Relaxed structures from a DFT study of the reaction SiH3CH3(g) → SiH2CH3* + H* (dissociative adsorption) at the two atoms of one dimer (bare Si and bare Si) on clean Si0.25Ge0.75(001)-2×1

They can include metastable forms and reference structures, such as a clean host or a free molecule. Learned potentials proposed many of the starting structures, and made any amorphous part.

A slab (CGe83H38Si30), relaxed in r2SCAN+rVV10 with the first 64 atoms held:
152
Lattice="15.8444 0 0 0 15.8444 0 0 0 27.5" pbc="T T F"
H 1.981 0.81 6
H 5.942 0.81 6
H 9.903 0.81 6
H 13.864 0.81 6
H 1.981 3.152 6
H 5.942 3.152 6
H 9.903 3.152 6
H 13.864 3.152 6
H 1.981 4.771 6
H 5.942 4.809 6.032
H 9.903 4.771 6
H 13.864 4.771 6
H 1.981 7.113 6
H 5.942 7.075 6.032
H 9.903 7.113 6
H 13.864 7.113 6
H 1.981 8.732 6
H 5.942 8.732 6
H 9.903 8.732 6
H 13.864 8.77 6.032
H 13.864 11.036 6.032
H 1.981 11.074 6
H 5.942 11.074 6
H 9.903 11.074 6
H 1.981 12.731 6.032
H 5.942 12.731 6.032
H 9.903 12.693 6
H 13.864 12.693 6
H 1.981 14.997 6.032
H 5.942 14.997 6.032
H 9.903 15.035 6
H 13.864 15.035 6
Ge 1.981 1.981 7
Ge 5.942 1.981 7
Ge 9.903 1.981 7
Ge 13.864 1.981 7
Ge 1.981 5.942 7
Si 5.942 5.942 7
Ge 9.903 5.942 7
Ge 13.864 5.942 7
Ge 1.981 9.903 7
Ge 5.942 9.903 7
Ge 9.903 9.903 7
Si 13.864 9.903 7
Si 1.981 13.864 7
Si 5.942 13.864 7
Ge 9.903 13.864 7
Ge 13.864 13.864 7
Ge 0 1.981 8.401
Ge 3.961 1.981 8.401
Si 7.922 1.981 8.401
Ge 11.883 1.981 8.401
Ge 0 5.942 8.401
Si 3.961 5.942 8.401
Ge 7.922 5.942 8.401
Ge 11.883 5.942 8.401
Ge 0 9.903 8.401
Ge 3.961 9.903 8.401
Ge 7.922 9.903 8.401
Si 11.883 9.903 8.401
Ge 0 13.864 8.401
Ge 3.961 13.864 8.401
Si 7.922 13.864 8.401
Ge 11.883 13.864 8.401
Si 7.905 0.002 9.715
Si 11.908 11.86 9.735
Ge 3.99 0.001 9.818
Ge 11.969 0.001 9.822
Si 15.828 0.003 9.793
Ge 7.846 3.934 9.788
Ge 3.977 3.996 9.789
Ge 11.89 3.956 9.82
Ge 15.76 3.964 9.812
Ge 0.022 7.922 9.826
Ge 3.994 7.894 9.797
Ge 7.918 7.918 9.816
Ge 11.952 7.944 9.781
Ge 3.945 11.881 9.822
Ge 7.883 11.91 9.79
Si 15.817 11.88 9.779
Ge 9.85 3.932 11.123
Ge 1.941 3.986 11.11
Ge 9.953 7.941 11.135
Si 2.022 7.966 11.125
Si 1.919 11.855 11.087
Ge 9.937 11.878 11.088
Si 1.965 15.833 11.065
Ge 9.885 15.795 11.065
Ge 13.839 11.886 11.202
Ge 6.008 0.001 11.253
Si 13.933 0.027 11.257
Ge 13.822 3.932 11.339
Ge 5.909 3.97 11.318
Ge 5.961 7.919 11.294
Ge 13.898 7.918 11.293
Ge 5.921 11.899 11.296
Ge 1.975 1.946 12.442
Si 1.978 9.921 12.418
Si 9.924 9.924 12.445
Si 9.882 13.849 12.433
Ge 1.985 13.852 12.416
Ge 9.877 1.92 12.494
Ge 9.918 5.919 12.5
Ge 1.971 6.001 12.5
Si 13.86 1.927 12.698
Ge 5.958 9.907 12.741
Ge 13.846 9.923 12.719
Ge 13.856 13.894 12.664
Ge 5.91 1.968 12.756
Ge 13.885 5.943 12.785
Ge 5.971 5.96 12.786
Ge 5.967 13.883 12.762
Si 3.827 1.846 14.005
Ge 11.822 1.85 14.027
Ge 0.043 2.086 14.021
Ge 3.83 9.82 14.003
Ge 11.747 9.765 14.036
Ge 0.119 9.968 13.992
Ge 8.097 10.028 13.99
Ge 0.075 13.711 14.033
Si 8.081 13.78 13.975
Si 3.863 14.037 13.988
Ge 11.752 14.029 13.976
Ge 7.974 2.078 14.14
Si 0.093 5.822 14.075
Ge 8.066 5.865 14.106
Ge 3.881 6.075 14.112
Ge 11.806 6.114 14.122
Si 0.949 7.866 14.741
Ge 2.969 3.932 14.83
Ge 10.863 11.913 14.794
Ge 2.981 11.967 14.793
Ge 0.98 15.828 14.829
Si 8.925 15.84 14.76
Ge 10.941 3.97 14.867
Si 8.918 7.96 14.958
Si 8.562 11.948 15.452
Ge 3.381 0.008 15.582
Ge 11.221 -0.001 15.635
Ge 0.578 3.962 15.624
Ge 3.219 7.973 15.64
Si 11.238 7.967 15.624
H 6.051 8.125 15.563
Ge 0.612 11.841 15.644
Ge 8.562 3.969 15.72
H 8.249 8.021 16.588
Si 6.697 7.987 16.879
H 6.516 6.63 17.441
H 6.646 10.344 17.565
C 6.392 9.395 18.04
H 5.332 9.407 18.305
H 6.979 9.293 18.953

A slab (CGe83H38Si30), relaxed in r2SCAN+rVV10 with the first 64 atoms held:
152
Lattice="15.8444 0 0 0 15.8444 0 0 0 27.5" pbc="T T F"
H 1.981 0.81 6
H 5.942 0.81 6
H 9.903 0.81 6
H 13.864 0.81 6
H 1.981 3.152 6
H 5.942 3.152 6
H 9.903 3.152 6
H 13.864 3.152 6
H 1.981 4.771 6
H 5.942 4.809 6.032
H 9.903 4.771 6
H 13.864 4.771 6
H 1.981 7.113 6
H 5.942 7.075 6.032
H 9.903 7.113 6
H 13.864 7.113 6
H 1.981 8.732 6
H 5.942 8.732 6
H 9.903 8.732 6
H 13.864 8.77 6.032
H 13.864 11.036 6.032
H 1.981 11.074 6
H 5.942 11.074 6
H 9.903 11.074 6
H 1.981 12.731 6.032
H 5.942 12.731 6.032
H 9.903 12.693 6
H 13.864 12.693 6
H 1.981 14.997 6.032
H 5.942 14.997 6.032
H 9.903 15.035 6
H 13.864 15.035 6
Ge 1.981 1.981 7
Ge 5.942 1.981 7
Ge 9.903 1.981 7
Ge 13.864 1.981 7
Ge 1.981 5.942 7
Si 5.942 5.942 7
Ge 9.903 5.942 7
Ge 13.864 5.942 7
Ge 1.981 9.903 7
Ge 5.942 9.903 7
Ge 9.903 9.903 7
Si 13.864 9.903 7
Si 1.981 13.864 7
Si 5.942 13.864 7
Ge 9.903 13.864 7
Ge 13.864 13.864 7
Ge 0 1.981 8.401
Ge 3.961 1.981 8.401
Si 7.922 1.981 8.401
Ge 11.883 1.981 8.401
Ge 0 5.942 8.401
Si 3.961 5.942 8.401
Ge 7.922 5.942 8.401
Ge 11.883 5.942 8.401
Ge 0 9.903 8.401
Ge 3.961 9.903 8.401
Ge 7.922 9.903 8.401
Si 11.883 9.903 8.401
Ge 0 13.864 8.401
Ge 3.961 13.864 8.401
Si 7.922 13.864 8.401
Ge 11.883 13.864 8.401
Si 7.905 0.003 9.715
Si 11.904 11.858 9.738
Ge 3.99 0.001 9.819
Ge 11.97 0.002 9.822
Si 15.828 0.004 9.793
Ge 7.846 3.934 9.788
Ge 3.979 3.995 9.789
Ge 11.893 3.956 9.819
Ge 15.762 3.963 9.811
Ge 0.023 7.922 9.826
Ge 3.995 7.894 9.797
Ge 7.918 7.919 9.816
Ge 11.952 7.946 9.782
Ge 3.944 11.881 9.822
Ge 7.881 11.91 9.79
Si 15.816 11.881 9.778
Ge 9.852 3.931 11.119
Ge 1.943 3.984 11.107
Ge 9.953 7.943 11.137
Si 2.023 7.965 11.125
Si 1.917 11.855 11.085
Ge 9.931 11.873 11.095
Si 1.965 15.832 11.065
Ge 9.885 15.796 11.064
Ge 13.838 11.887 11.202
Ge 6.009 0.001 11.253
Si 13.933 0.028 11.257
Ge 13.824 3.933 11.338
Ge 5.911 3.971 11.318
Ge 5.963 7.919 11.295
Ge 13.9 7.918 11.292
Ge 5.92 11.899 11.297
Ge 1.976 1.945 12.442
Si 1.976 9.922 12.416
Si 9.883 13.849 12.432
Ge 1.985 13.85 12.416
Ge 9.876 1.923 12.494
Ge 9.921 5.918 12.494
Ge 1.975 5.997 12.496
Si 9.912 9.918 12.461
Si 13.861 1.929 12.698
Ge 5.957 9.906 12.744
Ge 13.848 9.923 12.716
Ge 13.857 13.895 12.663
Ge 5.91 1.968 12.756
Ge 13.892 5.944 12.784
Ge 5.974 5.961 12.787
Ge 5.967 13.883 12.763
Si 3.828 1.846 14.005
Ge 11.821 1.854 14.027
Ge 0.044 2.091 14.023
Ge 3.828 9.819 13.999
Ge 11.751 9.767 14.035
Ge 0.119 9.972 13.993
Ge 8.081 10.025 14.021
Ge 0.076 13.714 14.032
Si 8.082 13.782 13.976
Si 3.862 14.036 13.989
Ge 11.754 14.031 13.973
Ge 7.974 2.079 14.141
Si 0.102 5.827 14.073
Ge 8.072 5.864 14.102
Ge 3.883 6.076 14.111
Ge 11.81 6.114 14.114
Si 0.963 7.873 14.734
Ge 2.973 3.934 14.83
Ge 10.867 11.915 14.791
Ge 2.981 11.965 14.794
Ge 0.981 15.832 14.829
Si 8.927 15.841 14.76
Ge 10.941 3.974 14.869
Si 8.918 7.952 14.958
Si 8.572 11.957 15.458
Ge 3.382 0.008 15.582
Ge 11.222 0 15.634
Ge 0.582 3.968 15.624
Ge 3.229 7.974 15.637
Si 11.238 7.966 15.611
Ge 0.612 11.844 15.644
Ge 8.56 3.974 15.719
H 6.159 6.933 16.468
H 8.313 8.016 16.635
H 5.966 9.977 16.561
Si 6.928 7.85 17.334
C 6.19 9.534 17.533
H 5.254 9.447 18.089
H 6.863 10.204 18.07
H 7.315 7.201 18.608

A slab (CGe83H38Si30), relaxed in r2SCAN+rVV10 with the first 64 atoms held:
152
Lattice="15.8444 0 0 0 15.8444 0 0 0 27.5" pbc="T T F"
H 1.981 0.81 6
H 5.942 0.81 6
H 9.903 0.81 6
H 13.864 0.81 6
H 1.981 3.152 6
H 5.942 3.152 6
H 9.903 3.152 6
H 13.864 3.152 6
H 1.981 4.771 6
H 5.942 4.809 6.032
H 9.903 4.771 6
H 13.864 4.771 6
H 1.981 7.113 6
H 5.942 7.075 6.032
H 9.903 7.113 6
H 13.864 7.113 6
H 1.981 8.732 6
H 5.942 8.732 6
H 9.903 8.732 6
H 13.864 8.77 6.032
H 13.864 11.036 6.032
H 1.981 11.074 6
H 5.942 11.074 6
H 9.903 11.074 6
H 1.981 12.731 6.032
H 5.942 12.731 6.032
H 9.903 12.693 6
H 13.864 12.693 6
H 1.981 14.997 6.032
H 5.942 14.997 6.032
H 9.903 15.035 6
H 13.864 15.035 6
Ge 1.981 1.981 7
Ge 5.942 1.981 7
Ge 9.903 1.981 7
Ge 13.864 1.981 7
Ge 1.981 5.942 7
Si 5.942 5.942 7
Ge 9.903 5.942 7
Ge 13.864 5.942 7
Ge 1.981 9.903 7
Ge 5.942 9.903 7
Ge 9.903 9.903 7
Si 13.864 9.903 7
Si 1.981 13.864 7
Si 5.942 13.864 7
Ge 9.903 13.864 7
Ge 13.864 13.864 7
Ge 0 1.981 8.401
Ge 3.961 1.981 8.401
Si 7.922 1.981 8.401
Ge 11.883 1.981 8.401
Ge 0 5.942 8.401
Si 3.961 5.942 8.401
Ge 7.922 5.942 8.401
Ge 11.883 5.942 8.401
Ge 0 9.903 8.401
Ge 3.961 9.903 8.401
Ge 7.922 9.903 8.401
Si 11.883 9.903 8.401
Ge 0 13.864 8.401
Ge 3.961 13.864 8.401
Si 7.922 13.864 8.401
Ge 11.883 13.864 8.401
Si 7.906 0.002 9.715
Si 11.904 11.858 9.738
Ge 3.993 -0.001 9.818
Ge 11.969 0.001 9.823
Si 15.83 0.003 9.793
Ge 7.847 3.932 9.783
Ge 3.979 3.995 9.788
Ge 11.889 3.959 9.823
Ge 15.763 3.962 9.81
Ge 0.023 7.922 9.827
Ge 3.996 7.893 9.799
Ge 7.913 7.922 9.814
Ge 11.946 7.944 9.788
Ge 3.944 11.881 9.822
Ge 7.879 11.913 9.786
Si 15.818 11.881 9.777
Ge 9.844 3.947 11.123
Ge 1.943 3.983 11.106
Si 2.023 7.963 11.127
Ge 9.94 7.957 11.142
Si 1.918 11.854 11.085
Ge 9.928 11.885 11.089
Si 1.967 15.83 11.064
Ge 9.884 15.806 11.068
Ge 13.842 11.885 11.201
Si 13.935 0.024 11.256
Ge 13.827 3.928 11.338
Ge 5.913 3.964 11.313
Ge 5.965 7.916 11.3
Ge 13.899 7.914 11.295
Ge 5.921 11.899 11.294
Ge 6.012 15.842 11.252
Ge 1.986 1.944 12.437
Si 1.982 9.922 12.416
Ge 1.99 13.85 12.417
Si 9.882 13.856 12.434
Ge 9.89 1.936 12.488
Ge 9.914 5.943 12.504
Ge 1.98 5.994 12.499
Si 9.906 9.936 12.46
Si 13.869 1.923 12.697
Ge 5.96 9.91 12.741
Ge 13.869 9.921 12.718
Ge 13.863 13.89 12.665
Ge 5.926 1.963 12.753
Ge 5.983 5.949 12.783
Ge 13.91 5.938 12.788
Ge 5.972 13.879 12.764
Si 3.84 1.84 13.998
Ge 11.822 1.824 14.006
Ge 0.055 2.074 14.014
Ge 3.835 9.821 13.997
Ge 11.762 9.796 14.019
Ge 0.136 9.954 14.001
Ge 8.066 10.045 14.044
Ge 0.08 13.7 14.036
Si 8.085 13.771 13.984
Si 3.867 14.033 13.989
Ge 11.757 14.023 13.974
Ge 7.994 2.067 14.133
Si 0.114 5.819 14.087
Ge 3.895 6.077 14.106
Ge 11.802 6.073 14.076
Ge 8.048 5.83 14.155
Si 0.996 7.858 14.749
Ge 2.997 3.93 14.823
Si 8.958 7.941 14.775
Ge 10.855 11.923 14.813
Ge 2.987 11.962 14.797
Ge 0.99 15.817 14.827
Si 8.939 15.826 14.751
Ge 11.007 3.932 14.984
Si 11.174 7.953 15.488
Si 8.553 11.962 15.497
Ge 3.39 0.006 15.58
Ge 0.609 3.944 15.611
Ge 3.272 7.975 15.647
Ge 0.618 11.833 15.65
Ge 11.23 15.838 15.63
Ge 8.558 3.929 15.765
H 11.957 3.769 16.628
H 13.577 6.317 17.002
H 14.482 4.981 17.739
C 13.604 5.621 17.843
Si 12.044 4.624 17.915
H 10.811 5.436 17.955
H 13.703 6.207 18.76
H 12.031 3.593 18.979
